Relaxed structures: P-3m1 MgI2(0001) on P-3m1 La2O2S(0001)

1 cell of MgI2(0001) on 1 of La2O2S(0001), with [1-210] along [11-20]; the film is strained by −2.7% and −2.7% in the plane and +1.7% along its normal. The learned potential PET-MAD placed the film on the substrate, for up to three pairs of terminations. DFT then relaxed up to 6 Å on each side of the interface, with the rest of the substrate held and the rest of the film rigid, and the same atoms of each slab alone.

The interface (6 I, 6 La, 3 Mg, 6 O and 3 S atoms), relaxed in r2SCAN+rVV10:
24
Lattice="4.0424 0 0 -2.0212 3.5008 0 0 0 53.76" pbc="T T F"
O -0.005 2.33 7.274
La 2.015 1.164 7.842
S 4.037 0.001 9.81
La -0.007 2.331 11.767
O 2.021 1.167 12.399
O 0 2.334 14.179
La 2.021 1.167 14.814
S 0 0 16.755
La 0 2.334 18.696
O 2.021 1.167 19.33
O 0 2.334 21.111
La 2.021 1.167 21.744
S 0.001 0.001 23.688
La 0.002 2.336 25.627
O 2.023 1.169 26.21
I 0.036 2.368 29.291
Mg 2.057 1.201 30.983
I 0.036 0.034 32.693
I 0.05 2.375 36.255
Mg 2.072 1.208 37.958
I 0.051 0.041 39.66
I 0.053 2.371 43.191
Mg 2.075 1.202 44.886
I 0.054 0.038 46.579

The strained slab of P-3m1 MgI2(0001) alone (6 I and 3 Mg atoms), relaxed in r2SCAN+rVV10:
9
Lattice="4.0424 0 0 -2.0212 3.5008 0 0 0 30.72" pbc="T T F"
I 0.061 2.378 6.739
Mg 2.082 1.212 8.436
I 0.063 0.046 10.132
I 0.066 2.381 13.657
Mg 2.087 1.215 15.36
I 0.066 0.048 17.062
I 0.068 2.378 20.593
Mg 2.09 1.209 22.288
I 0.069 0.044 23.981
